Relaxed point defects in Mg2HfSn2Se8 (P21)

Each is one defect in a periodic cell, named by the atoms that it adds and removes. Nearby atoms may have rearranged, and its site needn't be the most stable one. Unless it was free, the lattice is the bulk crystal's, which may come from another functional.

One interstitial Cu atom (CuHf4Mg8Se32Sn8), relaxed in r2SCAN+rVV10 with the lattice free:
53
Lattice="-0.0014 -10.9731 -0.0058 11.057 0.0014 0.0192 11.0582 10.9802 11.1021" pbc="T T T"
Cu 2.782 -8.231 0.04
Se 9.614 -6.909 1.249
Se 6.991 -9.492 1.263
Se 1.491 -4.028 1.348
Se 4.039 -1.402 1.32
Se 4.182 -6.844 1.401
Sn 6.929 -6.733 1.441
Se 6.89 -4.101 1.37
Sn 9.757 1.303 1.398
Sn 4.231 -4.086 1.529
Se 9.659 -1.379 1.459
Mg 12.379 -1.34 1.503
Se 12.452 1.377 1.509
Mg 11.08 -5.524 2.811
Mg 5.564 0.014 2.817
Se 6.925 -6.894 4.096
Mg 6.882 -4.159 4.1
Hf 9.802 -1.367 4.056
Sn 4.293 -6.787 4.153
Se 15.204 -4.137 4.186
Hf 12.363 1.223 4.192
Se 9.741 1.318 4.164
Se 9.645 -4.027 4.256
Se 7.064 -1.43 4.269
Se 12.414 -1.35 4.263
Se 15.066 1.45 4.252
Se 12.558 3.979 4.291
Se 7.052 -4.035 6.831
Se 9.559 -1.504 6.803
Se 9.711 4.137 6.844
Se 6.899 1.362 6.922
Se 12.473 1.452 6.874
Se 15.056 4.048 6.854
Se 12.394 6.79 6.95
Se 15.188 -1.392 6.999
Sn 17.832 -1.294 6.99
Mg 15.242 1.324 6.951
Hf 12.306 4.122 6.989
Hf 9.759 6.723 6.994
Mg 11.009 -0.063 8.302
Mg 16.571 5.52 8.287
Sn 17.919 1.37 9.58
Se 12.459 4.09 9.631
Mg 9.706 4.181 9.603
Se 9.673 6.872 9.624
Sn 15.219 -1.285 9.652
Se 17.922 -1.349 9.716
Se 15.199 1.395 9.683
Sn 12.323 6.821 9.718
Se 20.641 1.486 9.754
Se 18.058 4.07 9.787
Se 15.105 6.951 9.837
Se 12.517 9.559 9.858
